Relaxed structures from a DFT study of these cases:
- a single W adatom on α-cristobalite SiO2(101) with 4.9 single silanols per nm²
- a 2-atom W cluster on α-cristobalite SiO2(101) with 4.9 single silanols per nm²
- a 3-atom W cluster on α-cristobalite SiO2(101) with 4.9 single silanols per nm²
- a 4-atom W cluster on α-cristobalite SiO2(101) with 4.9 single silanols per nm²
- a 5-atom W cluster on α-cristobalite SiO2(101) with 4.9 single silanols per nm²
- a 6-atom W cluster on α-cristobalite SiO2(101) with 4.9 single silanols per nm²

They can include metastable forms and reference structures, such as a clean host or a free molecule. Learned potentials proposed many of the starting structures, and made any amorphous part.

A slab (H16O64Si32W2), relaxed in PBEsol with the first 40 atoms held:
114
Lattice="12.8567 0 0 -2.0524 12.6918 0 0 0 26.8" pbc="T T F"
H 7.08 2.814 2
H 3.353 5.987 2
H -0.375 9.16 2
H 8.755 12.333 2
H 1.73 0.184 2.474
H 10.859 3.357 2.474
H 7.132 6.53 2.474
H 3.405 9.703 2.474
O 5.86 1.102 3.332
O 2.133 4.275 3.332
O 11.262 7.448 3.332
O 7.535 10.621 3.332
Si 6.589 2.542 3.355
Si 2.862 5.715 3.355
Si -0.866 8.888 3.355
Si 8.264 12.061 3.355
Si 2.254 0.294 3.843
O 9.267 0.518 3.774
Si 11.383 3.467 3.843
O 5.539 3.691 3.774
Si 7.656 6.64 3.843
O 1.812 6.864 3.774
Si 3.929 9.813 3.843
O 10.941 10.037 3.774
O 0 2.816 3.898
O 9.129 5.989 3.898
O 5.402 9.162 3.898
O 1.675 12.335 3.898
Si 5.232 0.017 4.345
O 2.383 1.84 4.29
Si 1.505 3.19 4.345
O 11.512 5.013 4.29
Si 10.634 6.363 4.345
O 7.785 8.186 4.29
Si 6.907 9.536 4.345
O 4.058 11.359 4.29
O 7.806 2.578 4.414
O 4.078 5.75 4.414
O 0.351 8.923 4.414
O 9.48 12.096 4.414
Si 9.11 1.72 4.869
O 10.417 2.675 4.88
Si 5.38 4.897 4.881
O 6.692 5.843 4.878
Si 1.645 8.062 4.868
O 2.958 9.016 4.883
Si 10.777 11.236 4.865
O -0.766 12.187 4.882
O 1.546 3.829 5.83
O 10.675 7.013 5.825
O 6.97 10.156 5.832
O 5.269 0.583 5.874
O 8.932 1.19 6.398
O 5.193 4.415 6.428
O 1.372 7.514 6.371
O 10.523 10.686 6.37
O 0.161 2.071 7.228
O 9.236 5.29 7.206
O 5.46 8.435 7.183
Si 4.64 0.326 7.345
Si 0.89 3.524 7.273
Si 10.009 6.723 7.264
Si 6.28 9.832 7.254
O 1.736 11.633 7.34
O -0.185 4.686 7.618
O 8.973 7.908 7.628
O 5.278 11.074 7.564
O 3.67 1.576 7.693
Si 9.404 1.382 7.946
Si 1.872 7.644 7.914
Si 11.023 10.832 7.91
Si 5.633 4.619 7.992
O 3.357 7.03 8.031
O -0.369 10.163 8.058
O 10.89 0.803 8.203
O 7.122 4.028 8.236
Si 12.458 1.113 8.431
O 9.459 2.935 8.41
O 2.057 3.58 8.396
Si 8.685 4.357 8.428
O 11.17 6.736 8.397
Si 4.846 7.543 8.419
O 1.975 9.189 8.411
O 7.417 9.809 8.405
Si 1.148 10.581 8.431
O -1.683 12.38 8.369
O 5.789 0.26 8.503
O 5.71 6.162 8.493
Si 3.372 2.721 8.806
Si -0.409 5.812 8.77
Si 8.759 9.007 8.818
Si 5.12 12.144 8.768
O 8.375 0.529 8.876
O 4.621 3.747 8.921
O 0.881 6.79 8.883
O 10.009 10.03 8.891
O 8.98 5.169 9.835
O 4.823 8.46 9.761
O -0.124 1.868 9.861
O 1.29 11.338 9.878
H 4.779 10.322 10.049
H 9.914 5.097 10.143
H 8.686 7.095 10.075
H 0.815 1.853 10.154
O 2.948 2.011 10.222
O 12.024 5.073 10.172
O 8.641 8.082 10.2
O 5.087 11.266 10.186
H -0.531 4.148 10.276
H 3.333 1.132 10.394
H 5.643 8.546 10.433
H 1.18 10.795 10.675
W 6.949 10.922 11.459
W 7.36 8.947 11.818

A slab (H16O64Si32W2), relaxed in rev-vdW-DF2 with the first 40 atoms held:
114
Lattice="12.8567 0 0 -2.0524 12.6918 0 0 0 26.8" pbc="T T F"
H 7.08 2.814 2
H 3.353 5.987 2
H -0.375 9.16 2
H 8.755 12.333 2
H 1.73 0.184 2.474
H 10.859 3.357 2.474
H 7.132 6.53 2.474
H 3.405 9.703 2.474
O 5.86 1.102 3.332
O 2.133 4.275 3.332
O 11.262 7.448 3.332
O 7.535 10.621 3.332
Si 6.589 2.542 3.355
Si 2.862 5.715 3.355
Si -0.866 8.888 3.355
Si 8.264 12.061 3.355
Si 2.254 0.294 3.843
O 9.267 0.518 3.774
Si 11.383 3.467 3.843
O 5.539 3.691 3.774
Si 7.656 6.64 3.843
O 1.812 6.864 3.774
Si 3.929 9.813 3.843
O 10.941 10.037 3.774
O 0 2.816 3.898
O 9.129 5.989 3.898
O 5.402 9.162 3.898
O 1.675 12.335 3.898
Si 5.232 0.017 4.345
O 2.383 1.84 4.29
Si 1.505 3.19 4.345
O 11.512 5.013 4.29
Si 10.634 6.363 4.345
O 7.785 8.186 4.29
Si 6.907 9.536 4.345
O 4.058 11.359 4.29
O 7.806 2.578 4.414
O 4.078 5.75 4.414
O 0.351 8.923 4.414
O 9.48 12.096 4.414
Si 9.109 1.719 4.871
O 10.419 2.676 4.891
Si 5.378 4.892 4.88
O 6.691 5.846 4.889
Si 1.644 8.058 4.87
O 2.958 9.016 4.894
Si 10.777 11.233 4.87
O -0.764 12.188 4.893
O 1.544 3.833 5.835
O 10.686 7.026 5.824
O 6.923 10.169 5.84
O 5.271 0.615 5.864
O 8.924 1.163 6.391
O 5.186 4.348 6.404
O 1.37 7.468 6.358
O 10.534 10.653 6.369
O 0.18 2.069 7.25
O 9.261 5.289 7.202
Si 4.637 0.354 7.335
Si 0.899 3.531 7.288
Si 10.026 6.728 7.267
O 5.506 8.45 7.285
Si 6.293 9.869 7.303
O 1.798 11.621 7.334
O -0.184 4.689 7.646
O 8.971 7.903 7.632
O 3.614 1.566 7.683
O 5.275 11.087 7.678
Si 9.455 1.362 7.922
Si 1.931 7.595 7.882
Si 11.086 10.796 7.896
Si 5.687 4.539 7.951
O 3.408 6.941 7.955
O -0.303 10.115 8.017
O 10.925 0.716 8.133
O 7.175 3.91 8.142
O 2.077 9.154 8.334
O -1.605 12.351 8.336
Si 12.484 1.06 8.415
O 9.578 2.924 8.354
O 2.067 3.595 8.419
Si 8.723 4.305 8.391
O 5.802 6.091 8.419
O 11.188 6.752 8.405
Si 4.885 7.445 8.428
O 7.483 9.887 8.408
Si 1.221 10.53 8.394
O 5.795 0.353 8.489
Si 3.379 2.72 8.814
Si -0.385 5.833 8.792
Si 8.792 9.025 8.805
Si 5.115 12.236 8.813
O 8.404 0.582 8.889
O 4.67 3.7 8.908
O 0.924 6.793 8.884
O 10.082 10.001 8.898
O 8.927 5.09 9.829
O -0.166 1.772 9.879
O 4.754 8.191 9.858
O 1.37 11.238 9.871
H 8.624 7.175 10.124
H 0.744 1.728 10.237
H 9.828 5.018 10.21
O -0.794 5.132 10.218
O 8.606 8.157 10.218
O 2.983 2.034 10.252
O 5.048 11.536 10.325
H -0.436 4.244 10.397
H 5.547 8.464 10.438
H 4.509 10.721 10.397
H 3.49 1.253 10.53
H 1.116 10.708 10.643
W 6.985 11.053 11.595
W 7.354 9.061 11.917

A slab (H16O64Si32W2), relaxed in PBEsol with the first 40 atoms held:
114
Lattice="12.8567 0 0 -2.0524 12.6918 0 0 0 26.8" pbc="T T F"
H 7.08 2.814 2
H 3.353 5.987 2
H -0.375 9.16 2
H 8.755 12.333 2
H 1.73 0.184 2.474
H 10.859 3.357 2.474
H 7.132 6.53 2.474
H 3.405 9.703 2.474
O 5.86 1.102 3.332
O 2.133 4.275 3.332
O 11.262 7.448 3.332
O 7.535 10.621 3.332
Si 6.589 2.542 3.355
Si 2.862 5.715 3.355
Si -0.866 8.888 3.355
Si 8.264 12.061 3.355
Si 2.254 0.294 3.843
O 9.267 0.518 3.774
Si 11.383 3.467 3.843
O 5.539 3.691 3.774
Si 7.656 6.64 3.843
O 1.812 6.864 3.774
Si 3.929 9.813 3.843
O 10.941 10.037 3.774
O 0 2.816 3.898
O 9.129 5.989 3.898
O 5.402 9.162 3.898
O 1.675 12.335 3.898
Si 5.232 0.017 4.345
O 2.383 1.84 4.29
Si 1.505 3.19 4.345
O 11.512 5.013 4.29
Si 10.634 6.363 4.345
O 7.785 8.186 4.29
Si 6.907 9.536 4.345
O 4.058 11.359 4.29
O 7.806 2.578 4.414
O 4.078 5.75 4.414
O 0.351 8.923 4.414
O 9.48 12.096 4.414
Si 9.11 1.718 4.873
O 10.414 2.677 4.878
Si 5.382 4.893 4.865
O 6.687 5.849 4.88
Si 1.654 8.067 4.876
O 2.96 9.024 4.879
Si 10.774 11.234 4.86
O -0.767 12.184 4.885
O 5.245 0.632 5.848
O 1.538 3.813 5.839
O 10.671 6.998 5.835
O 6.936 10.182 5.827
O 10.506 10.637 6.345
O 8.928 1.17 6.391
O 5.193 4.339 6.381
O 1.476 7.569 6.418
O 0.057 2.14 7.247
O 9.242 5.277 7.232
O 5.443 8.512 7.223
Si 4.603 0.394 7.311
Si 0.864 3.548 7.287
Si 9.999 6.715 7.277
Si 6.248 9.926 7.263
O 1.745 11.665 7.311
O 3.572 1.602 7.646
O -0.148 4.774 7.61
O 8.933 7.893 7.601
O 5.23 11.139 7.591
Si 9.404 1.344 7.944
Si 5.675 4.568 7.919
Si 10.987 10.796 7.886
Si 1.914 7.731 7.982
O -0.377 10.172 8.034
O 10.88 0.738 8.193
O 7.142 3.948 8.185
O 3.398 7.15 8.249
O 5.779 6.131 8.321
O -1.69 12.364 8.277
O 5.756 0.412 8.446
O 9.504 2.905 8.379
O 2.039 3.595 8.414
Si 8.699 4.305 8.428
O 11.15 6.755 8.422
Si 4.96 7.524 8.431
O 7.405 9.926 8.401
Si 1.115 10.64 8.398
Si 12.436 1.131 8.456
O 1.997 9.291 8.473
Si 3.376 2.757 8.77
Si -0.39 5.87 8.785
Si 8.692 9.006 8.763
Si 5.03 12.221 8.794
O 8.348 0.539 8.88
O 4.626 3.777 8.879
O 0.873 6.889 8.898
O 9.983 9.986 8.862
O 0.095 1.661 9.87
O 8.929 5.068 9.863
O 5.253 8.255 9.867
O 1.071 11.447 9.869
O 3.198 1.921 10.183
H 9.841 4.993 10.216
O -0.748 5.116 10.191
H 6.195 8.219 10.153
O 8.28 8.252 10.158
O 4.716 11.462 10.199
H -0.378 4.221 10.326
H 8.589 7.33 10.258
H 4.959 10.516 10.253
H 1.919 11.609 10.33
W 1.49 0.21 10.46
H 3.197 2.354 11.055
W -1.012 12.284 12.407
H 12.725 0.8 12.471

A slab (H16O64Si32W2), relaxed in rev-vdW-DF2 with the first 40 atoms held:
114
Lattice="12.8567 0 0 -2.0524 12.6918 0 0 0 26.8" pbc="T T F"
H 7.08 2.814 2
H 3.353 5.987 2
H -0.375 9.16 2
H 8.755 12.333 2
H 1.73 0.184 2.474
H 10.859 3.357 2.474
H 7.132 6.53 2.474
H 3.405 9.703 2.474
O 5.86 1.102 3.332
O 2.133 4.275 3.332
O 11.262 7.448 3.332
O 7.535 10.621 3.332
Si 6.589 2.542 3.355
Si 2.862 5.715 3.355
Si -0.866 8.888 3.355
Si 8.264 12.061 3.355
Si 2.254 0.294 3.843
O 9.267 0.518 3.774
Si 11.383 3.467 3.843
O 5.539 3.691 3.774
Si 7.656 6.64 3.843
O 1.812 6.864 3.774
Si 3.929 9.813 3.843
O 10.941 10.037 3.774
O 0 2.816 3.898
O 9.129 5.989 3.898
O 5.402 9.162 3.898
O 1.675 12.335 3.898
Si 5.232 0.017 4.345
O 2.383 1.84 4.29
Si 1.505 3.19 4.345
O 11.512 5.013 4.29
Si 10.634 6.363 4.345
O 7.785 8.186 4.29
Si 6.907 9.536 4.345
O 4.058 11.359 4.29
O 7.806 2.578 4.414
O 4.078 5.75 4.414
O 0.351 8.923 4.414
O 9.48 12.096 4.414
Si 9.101 1.713 4.871
O 10.415 2.669 4.892
Si 5.382 4.891 4.866
O 6.688 5.853 4.889
Si 1.651 8.057 4.873
O 2.957 9.023 4.892
Si 10.781 11.239 4.879
O -0.761 12.192 4.89
O 5.221 0.659 5.842
O 1.556 3.827 5.836
O 10.655 7.007 5.839
O 6.935 10.191 5.83
O 8.843 1.121 6.362
O 5.203 4.301 6.37
O 1.453 7.447 6.37
O 10.591 10.706 6.407
O 0.104 2.124 7.239
O 5.447 8.521 7.235
Si 4.601 0.426 7.319
Si 0.865 3.561 7.276
O 9.243 5.308 7.282
Si 10.006 6.748 7.302
Si 6.248 9.939 7.273
O 1.785 11.675 7.352
O -0.183 4.763 7.579
O 5.217 11.148 7.61
O 3.558 1.62 7.693
O 8.968 7.95 7.65
Si 9.404 1.291 7.885
Si 5.729 4.544 7.895
Si 1.953 7.617 7.914
O 10.878 0.627 7.993
Si 11.062 10.887 7.961
O 3.44 7.008 8.142
O 7.178 3.871 8.155
O -0.314 10.245 8.182
O 9.572 2.859 8.277
O 5.888 6.118 8.251
O 2.083 9.197 8.286
O 5.789 0.494 8.424
Si 12.365 1.143 8.415
O 2.025 3.627 8.427
Si 8.736 4.245 8.422
O 11.179 6.783 8.434
Si 4.98 7.46 8.389
O 7.403 9.956 8.419
Si 1.248 10.571 8.424
O -1.64 12.454 8.417
Si 3.381 2.813 8.784
Si -0.388 5.848 8.783
Si 8.725 9.086 8.798
Si 5.02 12.257 8.79
O 8.389 0.514 8.899
O 4.641 3.824 8.871
O 0.916 6.827 8.888
O 10.008 10.079 8.895
O 12.434 1.961 9.819
O 8.95 4.895 9.908
O 5.184 8.14 9.867
O 1.463 11.157 9.964
H -0.509 4.101 10.205
O -0.742 5.055 10.171
H 6.095 8.092 10.221
O 8.325 8.393 10.229
O 4.591 11.519 10.194
O 3.22 2.062 10.252
H 9.865 4.855 10.253
H 2.39 11.231 10.283
H 5.017 10.67 10.406
H 8.829 7.616 10.522
H 0.063 1.45 10.613
W 1.972 0.103 10.78
H 3.108 2.588 11.065
W 0.946 0.078 12.546

A slab (H16O64Si32W3), relaxed in r2SCAN+rVV10 with the first 40 atoms held:
115
Lattice="12.8567 0 0 -2.0524 12.6918 0 0 0 26.8" pbc="T T F"
H 7.08 2.814 2
H 3.353 5.987 2
H -0.375 9.16 2
H 8.755 12.333 2
H 1.73 0.184 2.474
H 10.859 3.357 2.474
H 7.132 6.53 2.474
H 3.405 9.703 2.474
O 5.86 1.102 3.332
O 2.133 4.275 3.332
O 11.262 7.448 3.332
O 7.535 10.621 3.332
Si 6.589 2.542 3.355
Si 2.862 5.715 3.355
Si -0.866 8.888 3.355
Si 8.264 12.061 3.355
Si 2.254 0.294 3.843
O 9.267 0.518 3.774
Si 11.383 3.467 3.843
O 5.539 3.691 3.774
Si 7.656 6.64 3.843
O 1.812 6.864 3.774
Si 3.929 9.813 3.843
O 10.941 10.037 3.774
O 0 2.816 3.898
O 9.129 5.989 3.898
O 5.402 9.162 3.898
O 1.675 12.335 3.898
Si 5.232 0.017 4.345
O 2.383 1.84 4.29
Si 1.505 3.19 4.345
O 11.512 5.013 4.29
Si 10.634 6.363 4.345
O 7.785 8.186 4.29
Si 6.907 9.536 4.345
O 4.058 11.359 4.29
O 7.806 2.578 4.414
O 4.078 5.75 4.414
O 0.351 8.923 4.414
O 9.48 12.096 4.414
Si 9.103 1.72 4.847
O 10.41 2.67 4.865
Si 5.379 4.894 4.856
O 6.682 5.846 4.863
Si 1.65 8.07 4.862
O 2.958 9.017 4.861
Si 10.773 11.236 4.85
O -0.776 12.188 4.866
O 5.276 0.641 5.829
O 1.531 3.784 5.849
O 10.666 6.998 5.825
O 6.953 10.18 5.818
O 8.876 1.144 6.338
O 10.513 10.662 6.335
O 5.195 4.346 6.367
O 1.461 7.559 6.386
O 9.291 5.261 7.227
O 5.551 8.438 7.191
O 1.765 11.611 7.174
Si 4.608 0.325 7.259
O 0.096 2.126 7.311
Si 0.906 3.528 7.313
Si 10.026 6.703 7.272
Si 6.303 9.87 7.252
O 3.596 1.539 7.607
O 8.97 7.87 7.634
O 5.245 11.038 7.604
O -0.083 4.75 7.671
Si 9.396 1.303 7.86
Si 5.698 4.523 7.899
Si 1.938 7.744 7.928
O -0.333 10.176 7.948
Si 11.046 10.803 7.855
O 10.86 0.648 8.014
O 7.179 3.927 8.098
O 3.423 7.143 8.117
O 9.528 2.851 8.293
O 5.766 6.073 8.347
O -1.693 12.355 8.301
O 5.768 0.307 8.386
Si 12.384 1.043 8.37
O 2.084 3.502 8.427
Si 8.731 4.253 8.375
O 11.194 6.741 8.387
Si 4.973 7.476 8.37
O 2.027 9.289 8.407
O 7.46 9.902 8.376
Si 1.157 10.656 8.352
Si 3.432 2.672 8.743
Si 5.06 12.185 8.724
O 8.364 0.498 8.813
O 4.676 3.687 8.836
Si -0.342 5.899 8.784
Si 8.756 9.014 8.761
O 10.043 9.989 8.831
O 0.922 6.901 8.86
O 1.142 11.556 9.686
O 12.554 1.749 9.827
O 8.94 4.958 9.826
O 5.179 8.261 9.79
H 2.959 0.988 10.132
H 4.843 10.42 10.124
O 3.307 1.9 10.197
H 9.821 4.881 10.215
O -0.708 5.223 10.217
H 6.06 8.193 10.186
O 8.378 8.331 10.186
O 4.917 11.391 10.173
H 8.749 7.465 10.385
H -0.21 4.447 10.491
H 12.482 1.202 10.612
H 1.617 11.449 10.556
W 4.122 12.413 12.048
W 4.628 1.4 12.067
W 2.088 12.097 13.038

A slab (H16O64Si32W3), relaxed in r2SCAN+rVV10 with the first 40 atoms held:
115
Lattice="12.8567 0 0 -2.0524 12.6918 0 0 0 26.8" pbc="T T F"
H 7.08 2.814 2
H 3.353 5.987 2
H -0.375 9.16 2
H 8.755 12.333 2
H 1.73 0.184 2.474
H 10.859 3.357 2.474
H 7.132 6.53 2.474
H 3.405 9.703 2.474
O 5.86 1.102 3.332
O 2.133 4.275 3.332
O 11.262 7.448 3.332
O 7.535 10.621 3.332
Si 6.589 2.542 3.355
Si 2.862 5.715 3.355
Si -0.866 8.888 3.355
Si 8.264 12.061 3.355
Si 2.254 0.294 3.843
O 9.267 0.518 3.774
Si 11.383 3.467 3.843
O 5.539 3.691 3.774
Si 7.656 6.64 3.843
O 1.812 6.864 3.774
Si 3.929 9.813 3.843
O 10.941 10.037 3.774
O 0 2.816 3.898
O 9.129 5.989 3.898
O 5.402 9.162 3.898
O 1.675 12.335 3.898
Si 5.232 0.017 4.345
O 2.383 1.84 4.29
Si 1.505 3.19 4.345
O 11.512 5.013 4.29
Si 10.634 6.363 4.345
O 7.785 8.186 4.29
Si 6.907 9.536 4.345
O 4.058 11.359 4.29
O 7.806 2.578 4.414
O 4.078 5.75 4.414
O 0.351 8.923 4.414
O 9.48 12.096 4.414
Si 10.782 11.24 4.845
Si 9.104 1.716 4.851
O 10.404 2.677 4.866
Si 5.379 4.892 4.858
O 6.683 5.847 4.862
Si 1.648 8.063 4.851
O 2.952 9.018 4.864
O -0.775 12.197 4.864
O 5.245 0.658 5.828
O 1.525 3.835 5.823
O 10.615 7.007 5.83
O 6.951 10.185 5.818
O 8.917 1.117 6.341
O 1.421 7.481 6.338
O 10.61 10.647 6.338
O 5.22 4.324 6.362
O 0.026 2.22 7.245
O 5.454 8.541 7.199
Si 6.252 9.943 7.248
Si 4.597 0.434 7.287
Si 0.845 3.616 7.265
O 9.2 5.367 7.313
Si 9.99 6.784 7.295
O 1.757 11.711 7.278
O 3.593 1.652 7.63
O -0.15 4.845 7.587
O 5.249 11.164 7.562
O 8.966 7.979 7.681
Si 9.403 1.308 7.874
Si 5.668 4.572 7.905
Si 1.953 7.688 7.855
Si -1.737 10.911 7.851
O 3.418 7.046 8.019
O 10.88 0.71 8.114
O -0.292 10.263 8.126
O 9.52 2.887 8.215
O 7.136 3.94 8.182
O 5.804 6.143 8.235
O 2.091 9.256 8.209
O -1.606 12.483 8.171
Si 4.936 7.507 8.349
O 5.77 0.449 8.404
Si 12.42 1.13 8.358
O 1.999 3.614 8.396
Si 8.693 4.251 8.367
O 11.17 6.818 8.393
O 7.419 9.968 8.378
Si 1.26 10.628 8.385
Si 8.778 9.189 8.734
Si 5.023 12.246 8.749
O 8.357 0.545 8.839
Si 3.342 2.789 8.761
O 4.6 3.798 8.836
Si -0.368 5.954 8.751
O 0.916 6.929 8.844
O 10.032 10.191 8.817
O -0.23 1.742 9.846
O 5.116 8.284 9.754
O 9.027 4.828 9.89
O 1.469 11.24 9.874
O 4.692 11.477 10.14
H 0.67 1.717 10.197
O 2.985 2.118 10.199
H 9.944 4.723 10.2
O -0.759 5.239 10.159
O 8.619 8.51 10.232
H 5.005 10.566 10.236
H 2.369 11.207 10.224
H -0.167 4.587 10.541
H 5.517 7.753 10.518
H 3.572 1.447 10.557
H 9.014 8.94 11.003
W 8.063 6.473 11.075
W 6.213 6.105 12.3
W 8.308 6.452 13.288

A slab (H16O64Si32W3), relaxed in r2SCAN+rVV10 with the first 40 atoms held:
115
Lattice="12.8567 0 0 -2.0524 12.6918 0 0 0 26.8" pbc="T T F"
H 7.08 2.814 2
H 3.353 5.987 2
H -0.375 9.16 2
H 8.755 12.333 2
H 1.73 0.184 2.474
H 10.859 3.357 2.474
H 7.132 6.53 2.474
H 3.405 9.703 2.474
O 5.86 1.102 3.332
O 2.133 4.275 3.332
O 11.262 7.448 3.332
O 7.535 10.621 3.332
Si 6.589 2.542 3.355
Si 2.862 5.715 3.355
Si -0.866 8.888 3.355
Si 8.264 12.061 3.355
Si 2.254 0.294 3.843
O 9.267 0.518 3.774
Si 11.383 3.467 3.843
O 5.539 3.691 3.774
Si 7.656 6.64 3.843
O 1.812 6.864 3.774
Si 3.929 9.813 3.843
O 10.941 10.037 3.774
O 0 2.816 3.898
O 9.129 5.989 3.898
O 5.402 9.162 3.898
O 1.675 12.335 3.898
Si 5.232 0.017 4.345
O 2.383 1.84 4.29
Si 1.505 3.19 4.345
O 11.512 5.013 4.29
Si 10.634 6.363 4.345
O 7.785 8.186 4.29
Si 6.907 9.536 4.345
O 4.058 11.359 4.29
O 7.806 2.578 4.414
O 4.078 5.75 4.414
O 0.351 8.923 4.414
O 9.48 12.096 4.414
Si 1.651 8.064 4.85
Si 10.778 11.236 4.841
Si 9.105 1.718 4.855
O 10.406 2.674 4.861
Si 5.379 4.893 4.853
O 6.68 5.85 4.861
O 2.951 9.024 4.862
O -0.775 12.188 4.864
O 5.237 0.683 5.813
O 1.527 3.836 5.821
O 10.645 7.003 5.828
O 6.937 10.188 5.819
O 8.923 1.129 6.349
O 1.468 7.492 6.349
O 10.585 10.607 6.321
O 5.197 4.328 6.352
Si 4.602 0.511 7.28
O -0.01 2.332 7.321
Si 0.874 3.684 7.285
O 9.239 5.404 7.349
Si 10.027 6.812 7.304
O 5.479 8.555 7.251
Si 6.268 9.965 7.264
O 1.765 11.781 7.306
O 3.594 1.717 7.62
O -0.079 4.949 7.589
O 9.047 8.065 7.625
O 5.264 11.182 7.594
Si -1.731 10.948 7.802
Si 9.427 1.349 7.877
Si 5.708 4.551 7.876
Si 1.983 7.727 7.866
O -0.285 10.275 8.047
O -1.598 12.532 7.992
O 10.896 0.717 8.104
O 7.172 3.918 8.088
O 3.446 7.097 8.092
O 9.549 2.92 8.213
O 5.844 6.124 8.227
O 2.128 9.312 8.174
Si 1.253 10.646 8.322
O 5.798 0.52 8.363
Si 12.436 1.159 8.352
O 2.047 3.678 8.393
Si 8.708 4.288 8.411
O 11.205 6.881 8.406
Si 4.987 7.48 8.365
O 7.435 9.979 8.389
Si 5.03 12.311 8.736
O 8.385 0.569 8.848
Si 3.374 2.834 8.789
O 4.655 3.815 8.849
Si -0.332 6.025 8.774
Si 8.782 9.177 8.76
O 10.031 10.27 8.839
O 0.939 7.022 8.872
O -0.079 1.683 9.847
O 5.176 8.147 9.838
O 8.845 4.846 9.921
O 1.457 11.221 9.872
H 2.388 11.332 10.145
O 4.595 11.583 10.132
O 3.19 2.155 10.243
O -0.682 5.295 10.18
O 8.565 8.58 10.243
H 9.732 4.971 10.276
H 5.981 7.927 10.319
H 2.301 1.833 10.446
H 5.036 10.76 10.369
H 0.024 0.956 10.52
H -0.152 4.544 10.462
H 9.355 8.468 10.814
W 10.502 10.974 11.045
W -0.19 11.419 11.442
W -1.173 9.574 12.4

A slab (H16O64Si32W3), relaxed in r2SCAN+rVV10 with the first 40 atoms held:
115
Lattice="12.8567 0 0 -2.0524 12.6918 0 0 0 26.8" pbc="T T F"
H 7.08 2.814 2
H 3.353 5.987 2
H -0.375 9.16 2
H 8.755 12.333 2
H 1.73 0.184 2.474
H 10.859 3.357 2.474
H 7.132 6.53 2.474
H 3.405 9.703 2.474
O 5.86 1.102 3.332
O 2.133 4.275 3.332
O 11.262 7.448 3.332
O 7.535 10.621 3.332
Si 6.589 2.542 3.355
Si 2.862 5.715 3.355
Si -0.866 8.888 3.355
Si 8.264 12.061 3.355
Si 2.254 0.294 3.843
O 9.267 0.518 3.774
Si 11.383 3.467 3.843
O 5.539 3.691 3.774
Si 7.656 6.64 3.843
O 1.812 6.864 3.774
Si 3.929 9.813 3.843
O 10.941 10.037 3.774
O 0 2.816 3.898
O 9.129 5.989 3.898
O 5.402 9.162 3.898
O 1.675 12.335 3.898
Si 5.232 0.017 4.345
O 2.383 1.84 4.29
Si 1.505 3.19 4.345
O 11.512 5.013 4.29
Si 10.634 6.363 4.345
O 7.785 8.186 4.29
Si 6.907 9.536 4.345
O 4.058 11.359 4.29
O 7.806 2.578 4.414
O 4.078 5.75 4.414
O 0.351 8.923 4.414
O 9.48 12.096 4.414
Si 5.372 4.891 4.846
Si 9.104 1.717 4.853
O 10.405 2.679 4.867
O 6.684 5.838 4.869
Si 1.656 8.067 4.851
O 2.954 9.025 4.865
Si 10.779 11.237 4.861
O -0.775 12.193 4.864
O 5.264 0.668 5.82
O 1.551 3.828 5.825
O 10.622 6.966 5.848
O 6.93 10.207 5.806
O 5.118 4.306 6.328
O 8.913 1.147 6.353
O 1.498 7.491 6.354
O 10.597 10.67 6.365
O 0.071 2.179 7.231
O 5.587 8.493 7.25
O 1.757 11.696 7.225
Si 4.599 0.416 7.263
Si 0.886 3.574 7.266
Si 10.012 6.79 7.331
Si 6.302 9.947 7.266
O 9.214 5.379 7.419
O 3.581 1.622 7.606
O -0.11 4.805 7.599
O 5.237 11.115 7.61
O 9.033 8.008 7.694
Si 5.641 4.492 7.844
Si 9.399 1.332 7.888
Si 2.03 7.724 7.87
Si 11.093 10.882 7.899
O 7.1 3.802 7.979
O 10.88 0.741 8.106
O 3.5 7.116 8.111
O -0.289 10.262 8.114
O 5.845 6.044 8.227
O 2.113 9.288 8.24
O 9.493 2.901 8.29
O -1.634 12.455 8.258
O 5.759 0.428 8.391
Si 12.422 1.128 8.369
O 2.026 3.588 8.412
Si 8.598 4.234 8.365
O 11.234 6.787 8.403
Si 5.057 7.45 8.38
O 7.485 10.039 8.353
Si 1.254 10.65 8.365
Si -0.277 5.958 8.711
O 8.357 0.54 8.834
Si 3.352 2.729 8.768
O 4.617 3.739 8.842
O 0.993 6.928 8.829
Si 8.762 9.156 8.827
Si 5.021 12.247 8.752
O 10.061 10.126 8.884
O -0.235 1.833 9.823
O 5.295 8.09 9.85
O 1.473 11.331 9.828
O 8.627 4.866 9.893
O 3.027 2.014 10.189
O -0.555 5.226 10.172
H 6.211 8.103 10.175
O 8.281 8.527 10.227
H 2.358 11.237 10.205
O 4.658 11.562 10.181
H 0.6 1.667 10.276
H -0.171 4.356 10.344
H 3.44 1.166 10.378
H 5.164 10.794 10.465
H 8.207 4.37 10.618
H 8.87 7.966 10.82
W 10.35 5.566 11.265
W 10.069 7.039 12.915
W 10.017 4.724 13.312
